Relaxed point defects in Sn5Se4 (P21/c)

Each is one defect in a periodic cell, named by the atoms that it adds and removes. Nearby atoms may have rearranged, and its site needn't be the most stable one. Unless it was free, the lattice is the bulk crystal's, which may come from another functional.

One interstitial Fe atom (FeSe24Sn30, charge +2), relaxed in r2SCAN+rVV10:
55
Lattice="-7.6387 5.7776 0.4819 4.2712 0 11.4887 7.6387 11.5552 -0.4819" pbc="T T T"
Sn 2.712 4.112 0.057
Sn -0.001 5.714 0.119
Sn -4.936 4.144 0.603
Se 6.641 9.268 1.174
Se -1.19 3.638 1.648
Se 3.816 6.272 1.628
Se -0.713 9.733 1.602
Fe 1.498 10.915 1.608
Se 3.659 12.033 1.701
Sn 0.716 1.854 2.303
Se -3.935 6.319 2.257
Sn 0.914 7.684 2.319
Sn 0.668 13.115 2.631
Sn 5.221 10.39 3.117
Se 2.105 9.684 3.635
Sn -2.359 10.399 3.599
Sn -2.371 4.751 3.7
Se 6.996 12.267 3.802
Se 2.153 14.935 3.784
Se 2.171 3.423 3.873
Se -0.488 6.55 4.356
Se -0.832 12.324 4.647
Sn 8.53 10.299 5.414
Sn 3.317 12.802 5.435
Sn 5.873 14.498 5.516
Sn 5.72 8.835 5.617
Sn 3.285 6.927 5.781
Sn -1.662 8.52 5.918
Sn 0.914 4.445 6.039
Sn -4.405 6.999 6.028
Sn 0.833 10.382 6.002
Se 4.831 5.102 7.135
Se 4.654 10.844 7.204
Se -2.858 5.005 7.624
Sn 6.825 12.407 7.606
Se 2.037 13.862 7.57
Se 2.013 2.323 7.715
Sn 6.756 6.931 7.813
Se 1.925 8.104 7.755
Sn -0.887 6.755 8.28
Sn 3.534 3.936 9.203
Sn 3.513 15.354 9.173
Sn 3.32 9.767 9.298
Se 8.203 10.872 9.335
Se 5.649 13.735 9.65
Se 5.254 7.889 9.849
Se 0.54 11.018 9.869
Se 0.615 5.272 9.953
Se -2.231 7.853 10.283
Sn 9.151 12.984 10.931
Sn 4.404 11.856 11.157
Sn 6.972 9.497 11.269
Sn 1.649 13.17 11.431
Sn 1.597 7.333 11.548
Sn -3.321 5.751 11.95

One interstitial Fe atom (FeSe24Sn30, charge +4), loosely relaxed in r2SCAN+rVV10:
55
Lattice="-7.6387 5.7776 0.4819 4.2712 0 11.4887 7.6387 11.5552 -0.4819" pbc="T T T"
Sn -0.02 5.729 0.032
Sn 2.619 9.776 0.037
Sn -0.046 11.473 0.113
Sn 2.696 4.315 0.335
Se 6.966 9.729 1.038
Se -1.08 3.446 1.621
Se -1.257 9.453 1.639
Se 3.724 11.94 1.692
Se 3.725 6.464 1.84
Fe -6.154 5.15 2.021
Se -4.002 6.258 2.154
Sn 0.748 7.761 2.273
Sn 0.86 13.392 2.288
Sn 0.656 1.598 2.628
Sn 5.352 10.372 3.06
Se 2.135 15.389 3.511
Sn -2.461 4.606 3.571
Sn -2.384 10.574 3.71
Se 2.193 3.374 3.784
Se 2.18 9.266 3.951
Se -0.684 6.527 4.212
Se 6.819 12.317 4.155
Se -0.498 12.373 4.372
Sn 8.604 10.446 5.372
Sn 5.978 8.589 5.47
Sn 3.165 7.073 5.57
Sn 0.9 4.744 5.704
Sn 3.289 12.615 5.85
Sn -1.775 8.7 5.994
Sn 0.884 10.336 6.032
Sn -1.862 3.082 6.097
Sn -4.415 6.984 6.223
Se 4.813 5.05 7.081
Se 4.872 10.85 7.18
Se -2.915 5.068 7.723
Se 1.936 8.19 7.699
Se 2.054 2.374 7.821
Sn 6.785 12.701 7.836
Se 1.944 13.922 7.755
Sn 6.735 6.799 7.859
Sn -0.752 6.66 8.138
Sn 3.72 3.886 9.17
Sn 3.479 9.722 9.225
Sn 3.323 15.527 9.315
Se 8.133 10.95 9.403
Se 0.653 5.066 9.808
Se 5.298 7.832 9.834
Se 5.267 13.656 9.851
Se 0.537 11.073 10.031
Se -1.86 7.996 10.204
Sn 9.166 13.025 11.015
Sn 4.395 0.387 11.132
Sn 1.515 7.195 11.398
Sn 1.579 13.15 11.525
Sn -0.657 3.736 11.699

One interstitial Fe atom (FeSe24Sn30, atomic moments summing to 2.3 μB), relaxed in r2SCAN+rVV10:
55
Lattice="-7.6387 5.7776 0.4819 4.2712 0 11.4887 7.6387 11.5552 -0.4819" pbc="T T T"
Sn 0.022 5.827 0.009
Sn 2.662 9.836 0.038
Sn 2.687 4.231 0.139
Sn 0.016 11.527 0.088
Se 6.813 9.586 1.173
Se -1.092 3.602 1.62
Se 3.795 12.033 1.581
Se -1.2 9.509 1.677
Se 3.754 6.396 1.761
Fe -6.137 5.166 2.194
Se -3.893 6.302 2.262
Sn 0.817 7.817 2.291
Sn 0.786 13.335 2.427
Sn 0.702 1.802 2.49
Sn 5.286 10.476 3.149
Sn -2.308 4.709 3.67
Se 2.111 15.257 3.748
Sn -2.45 10.525 3.774
Se 2.134 3.517 3.982
Se 2.124 9.415 3.997
Se 6.926 12.391 4.045
Se -0.456 6.543 4.309
Se -0.574 12.322 4.481
Sn 3.259 7.153 5.418
Sn 3.469 12.85 5.406
Sn 5.872 8.674 5.498
Sn 8.475 10.254 5.596
Sn -4.386 7.054 5.925
Sn -1.722 8.522 5.905
Sn -1.788 3.091 6.142
Sn 0.923 4.514 6.183
Sn 0.76 10.162 6.234
Se 4.819 5.045 7.041
Se 4.735 10.868 7.076
Se 1.981 13.75 7.431
Se 2.09 2.329 7.701
Se 2.025 8.047 7.701
Sn 6.776 12.566 7.704
Se -3.044 5.029 7.753
Sn 6.686 6.848 7.788
Sn -0.956 6.669 8.194
Sn 3.633 3.981 9.14
Sn 3.425 9.752 9.201
Sn 3.231 15.298 9.319
Se 8.136 10.929 9.363
Se 0.577 5.17 9.834
Se 5.317 7.892 9.823
Se 5.35 13.573 9.769
Se 0.543 11.114 9.947
Se -2.06 7.985 10.254
Sn 9.291 13.085 10.893
Sn 1.545 7.316 11.508
Sn 1.645 13.213 11.542
Sn -3.278 5.905 11.633
Sn -0.617 3.682 11.708

One interstitial Fe atom (FeSe24Sn30, charge -2, atomic moments summing to 3.5 μB), loosely relaxed in r2SCAN+rVV10:
55
Lattice="-7.6387 5.7776 0.4819 4.2712 0 11.4887 7.6387 11.5552 -0.4819" pbc="T T T"
Sn 7.397 11.626 -0.391
Sn 2.617 9.903 -0.111
Sn 0.03 5.733 0
Sn -2.767 2.163 0.281
Sn -4.94 9.7 0.322
Sn -5.019 4.34 0.912
Se 6.079 9.521 1.126
Se 3.813 6.159 1.499
Se -1.041 9.419 1.667
Se 3.546 12.321 1.687
Se -1.162 3.825 1.858
Sn 0.74 13.356 1.982
Sn 1.009 2.117 2.126
Se -3.786 6.521 2.227
Sn 0.823 7.59 2.28
Fe 0.678 16.054 2.4
Sn 5.083 10.764 3.269
Se 7.433 12.172 3.589
Se 2.329 9.27 3.716
Sn -2.218 10.662 3.711
Sn -2.454 4.943 3.985
Se 2.231 3.699 4.101
Se 2.347 15.279 4.091
Se -0.306 12.433 4.278
Se -0.341 6.587 4.453
Sn 3.622 7.164 5.126
Sn 3.306 12.806 5.345
Sn 6.003 8.936 5.538
Sn 5.895 14.429 5.63
Sn -4.235 7.283 5.789
Sn 8.714 10.326 5.817
Sn -1.599 8.732 5.978
Sn 1.099 10.119 6.056
Sn 0.855 4.335 6.333
Se 4.751 5.012 7.078
Se 4.596 10.759 7.233
Se 2.151 7.814 7.269
Se 2.061 13.729 7.521
Se 2.117 2.175 7.648
Sn 6.641 6.845 7.646
Se -2.893 4.867 7.687
Sn 6.5 12.52 7.9
Sn -0.959 6.694 8.19
Sn 3.5 3.862 9.181
Sn 3.254 9.417 9.276
Se 8.121 10.971 9.278
Sn 3.387 15.377 9.369
Se 0.484 10.877 9.581
Se 5.432 7.8 9.808
Se 0.412 5.289 9.988
Se 5.418 13.662 9.985
Se -2.28 7.806 10.247
Sn 1.6 12.903 11.219
Sn 1.653 7.428 11.415
Sn 4.244 11.463 11.401

One interstitial Fe atom (FeSe24Sn30, charge -4), relaxed in r2SCAN+rVV10:
55
Lattice="-7.6387 5.7776 0.4819 4.2712 0 11.4887 7.6387 11.5552 -0.4819" pbc="T T T"
Sn 2.609 4.173 -0.005
Sn -0.094 11.722 0.018
Sn -4.99 4.178 0.676
Sn 2.457 10.25 0.702
Se 6.642 9.303 1.118
Se 3.796 6.456 1.527
Se -0.881 3.795 1.558
Se -1.215 9.59 1.631
Se 4.078 13.212 1.724
Sn 0.893 7.92 2.084
Sn 0.761 1.762 2.204
Se -3.784 6.327 2.178
Sn 0.968 12.83 2.579
Fe 3.042 11.437 2.863
Sn 5.252 10.36 3.084
Sn -2.214 4.654 3.653
Sn -2.6 10.521 3.708
Se 2.206 3.397 3.792
Se 7.22 12.171 3.841
Se 2.001 15.148 3.886
Se 2.174 9.56 4.026
Se -0.413 6.61 4.232
Se -0.718 12.24 4.552
Sn 3.421 12.982 4.889
Sn 6.101 14.195 5.42
Sn 3.421 7.058 5.451
Sn 5.85 8.769 5.462
Sn 8.532 9.967 5.784
Sn -4.32 6.925 5.868
Sn -1.748 8.558 5.876
Sn 0.952 4.403 5.975
Sn 0.733 10.205 6.242
Se 4.598 4.949 7.08
Se 4.715 10.788 7.111
Se 2.168 13.492 7.348
Se 2.033 2.225 7.511
Se -2.835 4.899 7.561
Se 2.056 7.949 7.58
Sn 6.619 6.675 7.671
Sn 6.817 12.354 7.803
Sn -1.012 6.76 8.247
Sn 3.46 15.224 9.081
Sn 3.507 9.604 9.219
Sn 3.32 3.857 9.306
Se 5.529 7.901 9.792
Se 0.532 10.909 9.846
Se 5.514 13.655 9.793
Se 0.484 5.2 9.9
Se 8.069 10.903 9.867
Se -2.269 7.885 10.286
Sn 9.456 13.101 10.798
Sn 1.597 13.189 11.238
Sn 4.371 5.949 11.411
Sn 1.595 7.383 11.429
Sn 4.185 17.087 11.475

One interstitial Fe atom (FeSe24Sn30, charge -3, atomic moments summing to 1.3 μB), loosely relaxed in r2SCAN+rVV10:
55
Lattice="-7.6387 5.7776 0.4819 4.2712 0 11.4887 7.6387 11.5552 -0.4819" pbc="T T T"
Sn 2.415 10.205 0.159
Sn -4.902 4.003 0.327
Sn 2.906 4.939 0.378
Fe 2.435 7.61 0.45
Se 6.699 9.639 1.041
Se -1.03 3.673 1.64
Se -1.275 9.54 1.625
Se 3.754 12.04 1.692
Se -3.789 6.266 2
Se 4.069 7.311 2.053
Sn 0.756 8.002 2.283
Sn 0.763 13.498 2.286
Sn 0.625 1.695 2.375
Sn 5.251 10.296 3.131
Sn -2.265 4.856 3.653
Sn -2.693 10.568 3.651
Se 2.112 3.299 3.885
Se 2.121 15.176 3.923
Se 6.951 12.253 3.957
Se 2.136 9.463 4.133
Se -0.373 6.616 4.263
Se -0.529 12.247 4.33
Sn 3.393 12.985 5.245
Sn 3.195 7.145 5.276
Sn 5.919 8.431 5.454
Sn 8.396 10.124 5.689
Sn -4.248 6.865 5.828
Sn -1.845 8.669 5.884
Sn -1.771 3.084 6.09
Sn 1.051 4.218 6.23
Sn 0.689 10.103 6.302
Se 4.647 10.737 7.112
Se 4.628 4.873 7.196
Se 2.128 2.021 7.52
Se 2.029 13.727 7.482
Sn 6.745 6.49 7.616
Se -2.921 4.979 7.744
Se 2.032 7.976 7.664
Sn 6.593 12.48 7.695
Sn -0.875 6.752 8.161
Sn 3.427 9.686 9.266
Sn 3.62 3.651 9.412
Sn 3.217 15.261 9.352
Se 8.05 11.048 9.462
Se 0.692 5.062 9.723
Se 5.574 7.822 9.755
Se 0.706 10.959 9.822
Se 5.335 13.617 9.795
Se -1.782 7.912 10.388
Sn 9.089 7.602 10.78
Sn 9.274 13.246 10.979
Sn 1.709 7.276 11.305
Sn 4.392 5.885 11.355
Sn 4.105 11.656 11.49
Sn -3.184 5.875 11.775

One interstitial Fe atom (FeSe24Sn30, charge -1, atomic moments summing to 1.5 μB), loosely relaxed in r2SCAN+rVV10:
55
Lattice="-7.6387 5.7776 0.4819 4.2712 0 11.4887 7.6387 11.5552 -0.4819" pbc="T T T"
Sn -0.089 11.722 0.018
Sn 2.462 10.149 0.103
Sn 2.724 4.715 0.309
Sn -4.923 4.006 0.387
Fe 2.238 7.485 0.357
Se 6.595 9.582 1.087
Se -1.044 3.682 1.608
Se -1.305 9.571 1.658
Se 3.759 12.002 1.669
Se 4.016 6.881 1.836
Se -3.854 6.226 2.067
Sn 0.699 7.978 2.344
Sn 0.779 13.545 2.318
Sn 0.681 1.764 2.356
Sn 5.303 10.414 3.2
Sn -2.263 4.803 3.645
Sn -2.521 10.561 3.792
Se 2.187 3.373 3.86
Se 2.128 15.214 3.914
Se 7.022 12.323 3.957
Se 2.158 9.41 4.117
Se -0.39 6.574 4.32
Se -0.488 12.304 4.354
Sn 3.405 12.999 5.243
Sn 3.232 7.103 5.41
Sn 5.927 8.497 5.47
Sn 8.436 10.122 5.718
Sn -4.302 6.904 5.837
Sn -1.782 8.561 5.96
Sn -1.723 3.047 6.065
Sn 1.061 4.322 6.163
Sn 0.71 10.132 6.25
Se 4.721 10.805 7.008
Se 4.712 4.892 7.17
Se 2.13 2.125 7.543
Se 2.068 13.728 7.503
Sn 6.813 6.527 7.626
Se -2.928 4.98 7.718
Se 2.053 8.109 7.711
Sn 6.75 12.47 7.659
Sn -0.961 6.74 8.267
Sn 3.521 9.814 9.16
Sn 3.562 3.758 9.34
Sn 3.375 15.263 9.302
Se 8.138 10.961 9.431
Se 5.431 7.816 9.642
Se 0.642 5.111 9.755
Se 5.427 13.565 9.756
Se 0.663 10.97 9.902
Se -1.965 7.918 10.399
Sn 9.033 7.626 10.756
Sn 9.276 13.168 10.964
Sn 4.255 5.945 11.356
Sn 1.565 7.322 11.365
Sn -3.241 5.824 11.865

One interstitial Fe atom (FeSe24Sn30, charge +1, atomic moments summing to 2.9 μB), loosely relaxed in r2SCAN+rVV10:
55
Lattice="-7.6387 5.7776 0.4819 4.2712 0 11.4887 7.6387 11.5552 -0.4819" pbc="T T T"
Sn 2.653 4.011 0.037
Sn 0.004 5.708 0.088
Sn -4.964 4.21 0.614
Se 6.521 9.36 1.092
Se 3.801 6.202 1.573
Se -0.765 9.599 1.624
Se -1.2 3.685 1.655
Fe 1.568 10.922 1.748
Se 3.776 12.075 1.792
Se -3.907 6.364 2.247
Sn 0.823 2.008 2.298
Sn 0.885 7.588 2.399
Sn 0.581 13.299 2.509
Sn 5.35 10.452 3.166
Sn -2.341 10.412 3.593
Sn -2.424 4.733 3.738
Se 2.13 9.518 3.806
Se 7.166 12.301 3.818
Se 2.096 14.983 3.872
Se 2.127 3.624 3.985
Se -0.55 6.534 4.419
Se -0.768 12.351 4.559
Sn 3.47 7.078 5.421
Sn 3.241 12.802 5.438
Sn 5.903 14.305 5.424
Sn 8.579 10.283 5.623
Sn 5.86 8.866 5.653
Sn -4.411 7.14 5.929
Sn -1.746 8.601 5.939
Sn 0.803 10.229 6.112
Sn 0.749 4.41 6.201
Se 4.763 5.087 7.027
Se 4.624 10.814 7.246
Se -2.83 5.02 7.512
Se 2.008 7.985 7.498
Se 2.023 2.317 7.725
Sn 6.796 6.791 7.699
Sn 6.711 12.449 7.716
Se 2.086 13.891 7.675
Sn -0.926 6.793 8.25
Sn 3.505 4.002 9.149
Sn 3.62 15.528 9.132
Sn 3.289 9.545 9.277
Se 8.217 10.919 9.345
Se 5.332 7.775 9.763
Se 0.492 10.892 9.842
Se 5.569 13.754 9.757
Se 0.568 5.33 9.964
Se -2.312 7.872 10.27
Sn 9.165 13.083 11.015
Sn 7.024 9.408 11.209
Sn 4.35 11.701 11.177
Sn 1.625 13.011 11.355
Sn 4.29 0.049 11.484
Sn 1.633 7.403 11.564

One interstitial Fe atom (FeSe24Sn30, charge +3, atomic moments summing to 4.3 μB), relaxed in r2SCAN+rVV10:
55
Lattice="-7.6387 5.7776 0.4819 4.2712 0 11.4887 7.6387 11.5552 -0.4819" pbc="T T T"
Sn 0.004 0.01 0.014
Sn 2.656 4.023 0.012
Sn -0.045 5.644 0.052
Sn -4.965 4.227 0.654
Se 6.443 9.415 1.142
Se -1.216 3.661 1.642
Se 3.755 6.205 1.63
Se -0.789 9.639 1.6
Se 3.69 12.126 1.736
Fe 1.53 10.816 1.826
Se -3.92 6.396 2.223
Sn 0.764 1.942 2.29
Sn 0.859 7.541 2.28
Sn 0.54 13.378 2.513
Sn 5.229 10.521 3.204
Sn -2.356 10.407 3.608
Sn -2.421 4.774 3.697
Se 2.18 9.378 3.772
Se 7.088 12.325 3.83
Se 2.142 14.971 3.837
Se 2.181 3.502 3.917
Se -0.507 6.547 4.353
Se -0.739 12.334 4.554
Sn 8.578 10.345 5.499
Sn 3.259 12.8 5.521
Sn 5.902 14.42 5.471
Sn 3.385 6.915 5.634
Sn 5.826 8.84 5.632
Sn -1.671 8.557 5.927
Sn -4.402 7.045 5.988
Sn 0.902 10.285 6.024
Sn 0.876 4.47 6.069
Se 4.858 5.048 7.092
Se 4.675 10.819 7.229
Se -2.837 5.016 7.566
Se 1.992 8.055 7.626
Se 2 2.339 7.68
Sn 6.748 12.473 7.692
Se 2.048 13.92 7.665
Sn 6.776 6.861 7.769
Sn -0.915 6.765 8.278
Sn 3.525 3.928 9.148
Sn 3.593 15.475 9.168
Sn 3.331 9.644 9.291
Se 8.259 10.919 9.293
Se 5.316 7.822 9.809
Se 0.52 10.967 9.849
Se 5.61 13.754 9.75
Se 0.564 5.281 9.957
Se -2.283 7.845 10.281
Sn 9.171 13.059 10.946
Sn 7.061 9.44 11.169
Sn 4.37 11.79 11.185
Sn 1.607 13.038 11.441
Sn 1.616 7.355 11.502
